Relaxed structures from a DFT study of Ru on Ag's site at the top of the slip by 1/6[11-2] on (111) in Ag (Fm-3m)

They can include metastable forms and reference structures, such as a clean host or a free molecule. Learned potentials proposed many of the starting structures, and made any amorphous part.

A guest at one site (Ag107Ru, net moment 1.6 μB), relaxed in r2SCAN with the slip held:
108
Lattice="8.7081 -5.0276 0 0 10.0552 0 0.7547 0.4357 21.4072" pbc="T T T"
Ag 5.804 -1.675 1.145
Ag 8.707 -1.675 1.147
Ag 1.451 0.838 1.147
Ag 4.354 0.838 1.149
Ag 7.257 0.838 1.144
Ag 2.903 3.351 1.149
Ag 5.807 3.353 1.148
Ag 8.708 3.353 1.149
Ag 1.451 5.864 1.145
Ag 4.354 5.866 1.144
Ag 7.257 5.865 1.149
Ag 2.903 8.378 1.147
Ag 8.707 -3.351 3.52
Ag 4.349 -0.836 3.524
Ag 7.254 -0.838 3.517
Ag 2.903 1.676 3.522
Ag 5.808 1.677 3.517
Ag 8.708 1.676 3.517
Ag 1.451 4.185 3.524
Ag 4.356 4.191 3.517
Ag 7.262 4.193 3.529
Ag 2.901 6.701 3.517
Ag 5.805 6.704 3.517
Ag 1.452 9.216 3.52
Ag 7.25 -2.511 5.885
Ag 2.892 0.005 5.901
Ag 5.802 0.003 5.889
Ag 8.706 -0.003 5.887
Ag 1.45 2.502 5.901
Ag 4.359 2.517 5.885
Ag 7.26 2.516 5.892
Ag 2.904 5.024 5.889
Ag 5.809 5.03 5.892
Ag 8.724 5.037 5.906
Ag 1.45 7.535 5.885
Ag 4.351 7.541 5.887
Ag 5.804 -1.68 8.256
Ag 8.716 -1.695 8.251
Ru 1.469 0.848 8.252
Ag 4.328 0.833 8.256
Ag 7.253 0.839 8.255
Ag 2.885 3.332 8.256
Ag 5.8 3.349 8.259
Ag 8.724 3.378 8.26
Ag 1.447 5.866 8.256
Ag 4.353 5.862 8.255
Ag 7.287 5.867 8.26
Ag 2.89 8.396 8.251
Ag 6.563 -2.914 10.696
Ag 2.196 -0.395 10.669
Ag 5.108 -0.403 10.692
Ag 8.015 -0.401 10.686
Ag 0.756 2.099 10.669
Ag 3.651 2.108 10.685
Ag 6.563 2.111 10.696
Ag 2.205 4.625 10.692
Ag 5.11 4.628 10.696
Ag 8.012 4.626 10.699
Ag 0.758 7.141 10.696
Ag 3.66 7.141 10.686
Ag 5.111 -2.08 13.062
Ag 8.018 -2.077 13.058
Ag 0.756 0.437 13.06
Ag 3.656 0.433 13.06
Ag 6.559 0.434 13.062
Ag 2.203 2.95 13.06
Ag 5.104 2.947 13.058
Ag 8.011 2.949 13.068
Ag 0.754 5.467 13.062
Ag 3.655 5.463 13.062
Ag 6.559 5.463 13.068
Ag 2.21 7.983 13.058
Ag 8.013 -3.754 15.433
Ag 3.659 -1.241 15.435
Ag 6.56 -1.241 15.434
Ag 2.208 1.275 15.433
Ag 5.109 1.273 15.433
Ag 8.011 1.272 15.436
Ag 0.755 3.789 15.435
Ag 3.657 3.788 15.433
Ag 6.557 3.786 15.434
Ag 2.206 6.302 15.434
Ag 5.107 6.301 15.436
Ag 0.755 8.817 15.433
Ag 6.561 -2.915 17.806
Ag 2.206 -0.402 17.807
Ag 5.107 -0.402 17.808
Ag 8.011 -0.403 17.81
Ag 0.755 2.112 17.807
Ag 3.659 2.112 17.808
Ag 6.56 2.112 17.808
Ag 2.206 4.624 17.808
Ag 5.109 4.625 17.808
Ag 8.011 4.625 17.805
Ag 0.756 7.139 17.806
Ag 3.656 7.139 17.81
Ag 5.109 -2.077 20.179
Ag 8.012 -2.08 20.182
Ag 0.754 0.435 20.18
Ag 3.657 0.436 20.182
Ag 6.559 0.436 20.181
Ag 2.206 2.949 20.182
Ag 5.109 2.95 20.182
Ag 8.012 2.95 20.181
Ag 0.756 5.463 20.179
Ag 3.657 5.463 20.181
Ag 6.561 5.463 20.181
Ag 2.205 7.979 20.182

A guest at one site (Ag107Ru, net moment 1.6 μB), relaxed in r2SCAN with the slip held:
108
Lattice="8.7081 -5.0276 0 0 10.0552 0 0.7547 0.4357 21.4072" pbc="T T T"
Ag 5.805 -1.678 1.145
Ag 8.707 -1.675 1.146
Ag 8.71 3.353 1.145
Ag 1.449 5.866 1.145
Ag 7.259 5.867 1.145
Ag 2.903 8.378 1.146
Ag 1.456 0.841 1.156
Ag 4.354 0.837 1.151
Ag 7.252 0.84 1.155
Ag 2.902 3.353 1.151
Ag 5.806 3.352 1.151
Ag 4.354 5.86 1.155
Ag 8.71 -3.348 3.518
Ag 4.354 -0.845 3.515
Ag 7.252 -0.838 3.518
Ag 2.915 1.683 3.534
Ag 5.794 1.683 3.535
Ag 8.705 1.68 3.518
Ag 1.445 4.193 3.515
Ag 4.355 4.176 3.535
Ag 7.264 4.194 3.514
Ag 2.901 6.7 3.518
Ag 5.807 6.699 3.518
Ag 1.456 9.218 3.518
Ag 7.257 -2.513 5.885
Ag 2.913 0.02 5.885
Ag 5.794 0.02 5.883
Ag 8.709 0 5.884
Ag 1.474 2.513 5.885
Ru 4.352 2.513 5.881
Ag 7.234 2.514 5.884
Ag 2.915 5.008 5.883
Ag 5.794 5.008 5.884
Ag 8.708 5.028 5.886
Ag 1.452 7.541 5.885
Ag 4.354 7.542 5.884
Ag 4.356 0.853 8.234
Ag 2.917 3.345 8.234
Ag 5.791 3.343 8.234
Ag 5.808 -1.672 8.25
Ag 8.714 -1.68 8.254
Ag 1.443 0.833 8.26
Ag 7.264 0.833 8.255
Ag 8.703 3.347 8.252
Ag 1.456 5.866 8.25
Ag 4.353 5.874 8.255
Ag 7.25 5.864 8.252
Ag 2.902 8.386 8.254
Ag 6.557 -2.915 10.691
Ag 2.206 -0.404 10.698
Ag 5.106 -0.397 10.683
Ag 8.011 -0.404 10.691
Ag 0.753 2.113 10.698
Ag 3.655 2.11 10.688
Ag 6.563 2.117 10.686
Ag 2.209 4.62 10.683
Ag 5.114 4.625 10.686
Ag 8.014 4.627 10.687
Ag 0.754 7.136 10.691
Ag 3.655 7.14 10.691
Ag 5.107 -2.077 13.063
Ag 8.009 -2.078 13.067
Ag 0.752 0.434 13.066
Ag 3.658 0.437 13.063
Ag 6.56 0.436 13.06
Ag 2.208 2.95 13.063
Ag 8.013 2.95 13.063
Ag 5.11 2.95 13.061
Ag 0.755 5.462 13.063
Ag 3.658 5.463 13.06
Ag 6.561 5.464 13.063
Ag 2.205 7.975 13.067
Ag 8.012 -3.754 15.439
Ag 3.658 -1.24 15.435
Ag 6.559 -1.24 15.437
Ag 2.206 1.274 15.435
Ag 5.109 1.274 15.435
Ag 8.01 1.274 15.436
Ag 0.755 3.788 15.435
Ag 3.658 3.788 15.435
Ag 6.561 3.788 15.436
Ag 2.206 6.3 15.437
Ag 5.108 6.3 15.436
Ag 0.755 8.815 15.439
Ag 6.559 -2.916 17.81
Ag 2.207 -0.402 17.81
Ag 5.108 -0.401 17.811
Ag 8.012 -0.402 17.808
Ag 0.756 2.112 17.81
Ag 3.656 2.111 17.808
Ag 6.56 2.112 17.811
Ag 2.207 4.624 17.811
Ag 5.109 4.625 17.811
Ag 8.011 4.625 17.812
Ag 0.754 7.139 17.81
Ag 3.658 7.139 17.808
Ag 5.108 -2.08 20.182
Ag 8.012 -2.078 20.181
Ag 0.756 0.436 20.183
Ag 3.658 0.437 20.186
Ag 6.56 0.435 20.185
Ag 2.207 2.949 20.186
Ag 5.109 2.949 20.185
Ag 8.011 2.95 20.185
Ag 0.753 5.464 20.182
Ag 3.657 5.464 20.185
Ag 6.56 5.463 20.185
Ag 2.207 7.977 20.181

A guest at one site (Ag107Ru, net moment 1.5 μB), relaxed in r2SCAN with the slip held:
108
Lattice="8.7081 -5.0276 0 0 10.0552 0 0.7547 0.4357 21.4072" pbc="T T T"
Ag 5.801 -1.675 1.147
Ag 8.702 -1.672 1.144
Ag 7.254 0.841 1.147
Ag 5.812 3.355 1.143
Ag 8.712 3.352 1.147
Ag 1.45 5.862 1.147
Ag 4.355 5.861 1.147
Ag 7.259 5.869 1.147
Ag 2.903 8.372 1.144
Ag 1.464 0.845 1.164
Ag 4.342 0.845 1.165
Ag 2.903 3.338 1.165
Ag 8.731 -3.352 3.514
Ag 4.342 -0.818 3.514
Ag 7.257 -0.838 3.514
Ru 2.903 1.676 3.513
Ag 5.783 1.676 3.514
Ag 8.708 1.675 3.514
Ag 1.463 4.169 3.514
Ag 4.343 4.17 3.514
Ag 7.257 4.19 3.514
Ag 2.903 6.704 3.514
Ag 5.805 6.704 3.514
Ag 1.462 9.237 3.514
Ag 7.26 -2.518 5.881
Ag 2.902 0.014 5.862
Ag 5.811 -0.004 5.884
Ag 8.713 0 5.88
Ag 1.463 2.506 5.862
Ag 4.341 2.507 5.863
Ag 7.254 2.51 5.881
Ag 2.902 5.035 5.884
Ag 5.801 5.027 5.881
Ag 8.701 5.024 5.886
Ag 1.45 7.546 5.881
Ag 4.356 7.546 5.88
Ag 8.714 -1.678 8.243
Ag 1.45 0.837 8.247
Ag 4.354 0.837 8.248
Ag 5.799 3.348 8.242
Ag 2.902 3.353 8.248
Ag 2.904 8.385 8.243
Ag 5.808 -1.676 8.254
Ag 7.257 0.836 8.252
Ag 8.706 3.351 8.256
Ag 1.452 5.868 8.254
Ag 4.353 5.867 8.252
Ag 7.255 5.864 8.256
Ag 6.558 -2.916 10.695
Ag 2.206 -0.401 10.688
Ag 5.11 -0.401 10.692
Ag 8.011 -0.404 10.69
Ag 0.755 2.111 10.688
Ag 3.658 2.112 10.689
Ag 6.562 2.113 10.69
Ag 2.207 4.626 10.692
Ag 5.111 4.626 10.69
Ag 8.01 4.625 10.695
Ag 0.753 7.138 10.695
Ag 3.655 7.14 10.69
Ag 5.107 -2.078 13.067
Ag 8.012 -2.077 13.064
Ag 0.755 0.436 13.063
Ag 3.658 0.436 13.064
Ag 6.559 0.436 13.066
Ag 2.206 2.95 13.064
Ag 8.012 2.95 13.069
Ag 5.11 2.95 13.064
Ag 0.754 5.462 13.067
Ag 3.657 5.462 13.066
Ag 6.56 5.464 13.069
Ag 2.207 7.978 13.064
Ag 8.013 -3.754 15.439
Ag 3.657 -1.239 15.44
Ag 6.56 -1.24 15.437
Ag 2.205 1.273 15.437
Ag 5.108 1.274 15.44
Ag 8.011 1.273 15.44
Ag 0.756 3.786 15.44
Ag 3.658 3.787 15.44
Ag 6.56 3.787 15.44
Ag 2.207 6.301 15.437
Ag 5.108 6.301 15.44
Ag 0.756 8.816 15.439
Ag 6.561 -2.916 17.81
Ag 2.206 -0.401 17.815
Ag 5.109 -0.403 17.814
Ag 8.01 -0.402 17.811
Ag 0.756 2.111 17.815
Ag 3.657 2.111 17.814
Ag 6.56 2.112 17.815
Ag 2.206 4.626 17.814
Ag 5.109 4.625 17.815
Ag 8.012 4.626 17.812
Ag 0.755 7.139 17.81
Ag 3.657 7.138 17.811
Ag 5.108 -2.08 20.182
Ag 8.011 -2.077 20.182
Ag 0.76 0.439 20.192
Ag 3.658 0.435 20.188
Ag 6.555 0.438 20.192
Ag 5.109 2.95 20.188
Ag 2.205 2.95 20.188
Ag 8.013 2.951 20.182
Ag 0.752 5.464 20.182
Ag 3.657 5.458 20.192
Ag 6.562 5.464 20.182
Ag 2.207 7.976 20.182

A guest at one site (Ag107Ru, net moment 1.5 μB), relaxed in r2SCAN with the slip held:
108
Lattice="8.7081 -5.0276 0 0 10.0552 0 0.7547 0.4357 21.4072" pbc="T T T"
Ag 5.805 -1.676 1.143
Ag 8.72 -1.696 1.143
Ru 1.451 0.838 1.143
Ag 4.331 0.838 1.143
Ag 7.257 0.837 1.143
Ag 2.892 3.332 1.143
Ag 5.805 3.352 1.143
Ag 8.719 3.372 1.143
Ag 1.451 5.866 1.143
Ag 4.354 5.866 1.143
Ag 7.279 5.865 1.143
Ag 2.891 8.399 1.143
Ag 8.72 -3.359 3.492
Ag 4.36 -0.842 3.513
Ag 7.261 -0.838 3.51
Ag 2.89 1.669 3.493
Ag 5.803 1.672 3.51
Ag 8.707 1.681 3.51
Ag 1.451 4.197 3.513
Ag 4.35 4.189 3.51
Ag 7.25 4.186 3.515
Ag 2.905 6.708 3.51
Ag 5.809 6.7 3.51
Ag 1.451 9.231 3.492
Ag 7.262 -2.516 5.872
Ag 2.904 -0.001 5.876
Ag 5.806 -0.001 5.882
Ag 8.709 0.002 5.882
Ag 1.451 2.515 5.876
Ag 4.349 2.511 5.872
Ag 7.255 2.513 5.883
Ag 2.902 5.029 5.882
Ag 5.804 5.026 5.883
Ag 8.707 5.027 5.876
Ag 1.452 7.547 5.872
Ag 4.356 7.541 5.882
Ag 1.451 0.838 8.25
Ag 4.353 0.838 8.25
Ag 2.902 3.351 8.25
Ag 5.807 -1.676 8.253
Ag 8.708 -1.675 8.251
Ag 7.256 0.838 8.255
Ag 5.804 3.351 8.253
Ag 8.708 3.352 8.251
Ag 1.452 5.867 8.253
Ag 4.354 5.865 8.255
Ag 7.257 5.866 8.251
Ag 2.903 8.379 8.251
Ag 6.561 -2.915 10.693
Ag 2.206 -0.402 10.692
Ag 5.107 -0.402 10.694
Ag 8.011 -0.403 10.695
Ag 0.755 2.111 10.692
Ag 3.659 2.113 10.693
Ag 6.561 2.112 10.696
Ag 2.205 4.623 10.694
Ag 5.11 4.625 10.696
Ag 8.011 4.625 10.692
Ag 0.756 7.139 10.693
Ag 3.656 7.139 10.695
Ag 5.109 -2.077 13.067
Ag 8.012 -2.079 13.069
Ag 0.753 0.435 13.066
Ag 3.657 0.436 13.07
Ag 6.559 0.435 13.069
Ag 2.206 2.949 13.07
Ag 5.109 2.949 13.07
Ag 8.012 2.95 13.068
Ag 0.755 5.463 13.067
Ag 3.657 5.463 13.069
Ag 6.561 5.464 13.068
Ag 2.205 7.978 13.069
Ag 8.012 -3.754 15.444
Ag 3.657 -1.241 15.443
Ag 6.558 -1.24 15.44
Ag 2.206 1.273 15.443
Ag 5.108 1.274 15.443
Ag 8.012 1.274 15.439
Ag 0.754 3.788 15.443
Ag 3.657 3.787 15.443
Ag 6.561 3.788 15.441
Ag 2.206 6.3 15.44
Ag 5.109 6.302 15.439
Ag 0.755 8.816 15.444
Ag 6.559 -2.915 17.811
Ag 2.206 -0.403 17.818
Ag 5.104 -0.4 17.821
Ag 8.009 -0.402 17.811
Ag 0.754 2.112 17.818
Ag 3.658 2.112 17.817
Ag 6.562 2.113 17.811
Ag 2.206 4.62 17.821
Ag 5.11 4.626 17.811
Ag 8.016 4.628 17.822
Ag 0.755 7.138 17.811
Ag 3.657 7.137 17.811
Ag 5.104 -2.078 20.184
Ag 8.005 -2.074 20.181
Ag 0.767 0.443 20.201
Ag 3.645 0.443 20.202
Ag 6.557 0.439 20.184
Ag 2.206 2.936 20.202
Ag 8.016 2.95 20.184
Ag 5.115 2.953 20.179
Ag 0.753 5.459 20.184
Ag 3.659 5.459 20.184
Ag 6.563 5.467 20.184
Ag 2.206 7.97 20.181

A guest at one site (Ag107Ru, net moment 1.5 μB), relaxed in r2SCAN with the slip held:
108
Lattice="8.7081 -5.0276 0 0 10.0552 0 0.7547 0.4357 21.4072" pbc="T T T"
Ag 5.81 -1.676 1.139
Ag 8.708 -1.669 1.142
Ag 1.439 0.831 1.121
Ag 4.352 0.834 1.139
Ag 7.255 0.843 1.139
Ag 5.799 3.348 1.144
Ag 2.898 3.351 1.139
Ag 8.708 3.366 1.121
Ag 1.453 5.87 1.139
Ag 4.357 5.862 1.139
Ag 7.269 5.858 1.121
Ag 2.909 8.376 1.142
Ag 8.708 -3.351 3.505
Ag 4.355 -0.839 3.512
Ag 7.257 -0.836 3.512
Ag 2.898 1.673 3.501
Ag 5.804 1.675 3.512
Ag 8.708 1.681 3.502
Ag 1.451 4.191 3.512
Ag 4.352 4.189 3.512
Ag 7.256 4.189 3.506
Ag 2.905 6.703 3.512
Ag 5.81 6.701 3.502
Ag 1.452 9.216 3.505
Ag 7.257 -2.513 5.88
Ag 2.902 0 5.878
Ag 5.805 -0.001 5.884
Ag 8.708 0.002 5.882
Ag 1.451 2.513 5.878
Ag 4.353 2.513 5.881
Ag 7.257 2.514 5.879
Ag 2.902 5.027 5.884
Ag 5.806 5.027 5.879
Ag 8.708 5.028 5.879
Ag 1.452 7.541 5.88
Ag 4.356 7.541 5.882
Ag 5.805 -1.677 8.257
Ag 8.709 -1.677 8.254
Ag 1.452 0.839 8.256
Ag 4.353 0.838 8.256
Ag 7.257 0.838 8.254
Ag 2.902 3.351 8.256
Ag 5.805 3.352 8.254
Ag 8.708 3.352 8.253
Ag 1.451 5.866 8.257
Ag 4.354 5.866 8.254
Ag 7.257 5.865 8.253
Ag 2.902 8.381 8.254
Ag 6.561 -2.917 10.698
Ag 2.206 -0.402 10.698
Ag 5.109 -0.402 10.697
Ag 8.012 -0.403 10.695
Ag 0.755 2.111 10.698
Ag 3.657 2.112 10.698
Ag 6.56 2.112 10.696
Ag 2.206 4.625 10.697
Ag 5.11 4.625 10.696
Ag 8.01 4.625 10.696
Ag 0.754 7.141 10.698
Ag 3.658 7.14 10.695
Ag 5.107 -2.077 13.07
Ag 8.011 -2.078 13.072
Ag 0.754 0.436 13.073
Ag 3.657 0.436 13.073
Ag 6.561 0.436 13.068
Ag 2.206 2.949 13.073
Ag 5.11 2.95 13.071
Ag 8.012 2.95 13.074
Ag 0.754 5.461 13.07
Ag 3.658 5.464 13.068
Ag 6.561 5.463 13.074
Ag 2.206 7.977 13.072
Ag 8.011 -3.753 15.447
Ag 3.652 -1.238 15.45
Ag 6.558 -1.24 15.44
Ag 2.207 1.274 15.446
Ag 5.11 1.275 15.44
Ag 8.012 1.272 15.44
Ag 0.754 3.782 15.45
Ag 3.659 3.788 15.44
Ag 2.205 6.299 15.44
Ag 5.108 6.303 15.44
Ag 0.755 8.814 15.447
Ag 6.565 3.79 15.451
Ag 6.554 -2.912 17.81
Ag 2.194 -0.395 17.831
Ag 5.105 -0.399 17.813
Ag 8.01 -0.406 17.813
Ag 0.755 2.098 17.831
Ag 3.664 2.115 17.808
Ag 6.565 2.112 17.813
Ag 2.208 4.621 17.813
Ag 5.111 4.629 17.813
Ag 8.024 4.633 17.83
Ag 0.755 7.132 17.81
Ag 3.653 7.14 17.813
Ag 5.109 -2.078 20.18
Ag 8.023 -2.098 20.18
Ru 0.755 0.436 20.18
Ag 3.635 0.436 20.18
Ag 6.56 0.435 20.18
Ag 2.195 2.93 20.18
Ag 5.109 2.95 20.18
Ag 8.022 2.969 20.179
Ag 0.755 5.463 20.18
Ag 3.657 5.464 20.18
Ag 6.583 5.463 20.179
Ag 2.194 7.997 20.18
